Relaxed structures from a DFT study of these cases:
- the reaction Cd* + 2 F* + CH3COOH(g) → Cd vacancy + CdF(CH3COO)(g) + HF(g) at a top Cd atom (originally bonded to 7 F) on CdF2(111)
- the etch reaction CdF2(s) + CH3COOH(g) → CdF(CH3COO)(g) + HF(g) of bulk CdF2 (Fm-3m)
- a top Cd atom (originally bonded to 7 F) carrying 1 CH3COO (the surface has 1 F fewer) on CdF2(111)
- the reaction Cd* + 2 F* → Cd vacancy + CdF2(g) at a top Cd atom (originally bonded to 7 F) on CdF2(111)
- the reaction Cd* + F* + CH3COOH(g) → Cd(CH3COO)* + HF(g) at a top Cd atom (originally bonded to 7 F) on CdF2(111)
- the reaction Cd(CH3COO)* + F* → Cd vacancy + CdF(CH3COO)(g) at a top Cd atom (originally bonded to 7 F) on CdF2(111)

They can include metastable forms and reference structures, such as a clean host or a free molecule. Learned potentials proposed many of the starting structures, and made any amorphous part.

A slab (2 C, 36 Cd, 71 F, 3 H and 2 O atoms), relaxed in r2SCAN+rVV10 with the first 24 atoms held:
114
Lattice="13.1402 0 0 6.5701 11.3798 0 0 0 27.5" pbc="T T F"
F 0 -0.001 6.001
F 6.57 0 6.001
F 3.285 1.897 6.001
F 9.856 1.896 6
F 6.569 3.794 6.001
F 13.14 3.795 6.001
F 3.284 5.689 6.001
F 9.854 5.689 6.001
F 6.571 7.588 6.001
F 13.14 7.586 6.001
F 9.855 9.484 6
F 16.425 9.484 6.001
Cd 2.191 0 6.79
Cd 8.761 0 6.79
Cd 5.476 1.897 6.79
Cd 12.045 1.897 6.79
Cd 2.19 3.793 6.79
Cd 8.761 3.793 6.791
Cd 5.476 5.689 6.791
Cd 12.046 5.69 6.79
Cd 8.76 7.586 6.79
Cd 15.331 7.586 6.79
Cd 5.476 9.483 6.79
Cd 12.046 9.483 6.789
F 4.382 0.001 7.564
F 1.096 1.896 7.563
F 7.665 1.898 7.563
F 4.387 3.8 7.575
F 10.949 3.793 7.564
F 7.656 5.686 7.575
F 14.228 5.69 7.569
F 4.383 7.582 7.566
F 10.95 7.585 7.563
F 7.671 9.49 7.569
F 14.236 9.479 7.562
F 17.524 11.377 7.563
F 2.206 0.022 9.123
F 8.759 0.003 9.104
F 5.476 1.903 9.119
F 12.05 1.899 9.111
F 2.209 3.792 9.11
F 8.754 3.796 9.119
F 5.478 5.686 9.141
F 12.019 5.687 9.123
F 8.751 7.569 9.11
F 15.332 7.581 9.114
F 5.48 9.48 9.114
F 12.041 9.481 9.111
Cd 4.383 0.001 9.887
Cd 10.956 0.004 9.881
Cd 1.11 1.906 9.889
Cd 7.669 1.89 9.889
Cd 4.399 3.803 9.929
Cd 10.948 3.792 9.888
Cd 7.647 5.678 9.929
Cd 14.231 5.688 9.883
Cd 10.935 7.579 9.889
Cd 17.518 7.592 9.882
Cd 7.67 9.486 9.882
Cd 14.23 9.48 9.881
F 13.166 3.796 10.647
F 9.841 9.462 10.646
F 0.012 0.006 10.655
F 3.317 1.938 10.703
F 9.857 1.895 10.659
F 6.587 3.764 10.713
F 9.804 5.683 10.703
F 16.415 5.68 10.677
F 6.584 7.592 10.676
F 13.129 7.58 10.655
F 16.414 9.504 10.65
F 13.141 11.377 10.659
F 10.972 0.004 12.199
F 7.698 1.84 12.23
F 1.113 1.903 12.21
F 11.006 3.791 12.176
F 14.216 5.7 12.214
F 10.936 7.575 12.21
F 17.502 7.619 12.162
F 7.667 9.507 12.213
F 14.222 9.467 12.199
F 10.925 11.331 12.176
F 4.44 3.881 12.322
F 7.559 5.682 12.322
Cd 0.017 0.019 12.989
Cd 3.299 1.903 13.005
Cd 9.902 1.874 12.985
Cd 13.145 3.796 12.987
Cd 9.843 5.682 13.004
Cd 16.374 5.733 12.991
Cd 13.116 7.581 12.989
Cd 6.559 7.655 12.99
Cd 9.851 9.481 12.987
Cd 16.424 9.486 12.983
Cd 13.137 11.328 12.985
Cd 6.647 3.659 13.059
F 2.195 0.009 13.79
F 5.434 1.748 13.752
F 12.073 1.894 13.789
F 8.909 3.755 13.752
F 15.318 3.803 13.783
F 12.035 5.69 13.789
F 8.759 7.603 13.783
F 15.299 7.61 13.786
F 12.035 9.458 13.789
F 18.611 9.524 13.786
F 15.353 11.341 13.777
O 5.2 6.173 14.177
O 6.219 4.414 15.099
C 5.606 5.49 15.199
C 5.302 6.053 16.556
H 5.706 7.064 16.625
H 4.22 6.141 16.669
H 5.71 5.425 17.342

A molecule (2 C, 1 Cd, 1 F, 3 H and 2 O atoms), relaxed in r2SCAN+rVV10:
9
pbc="F F F"
Cd 0.749 2.088 0.946
F 1.345 3.78 1.702
O 0.401 0.803 -0.825
C -0.022 -0.119 -0.064
C -0.499 -1.413 -0.643
O -0.063 0.052 1.194
H -1.588 -1.441 -0.571
H -0.206 -1.505 -1.684
H -0.117 -2.245 -0.054
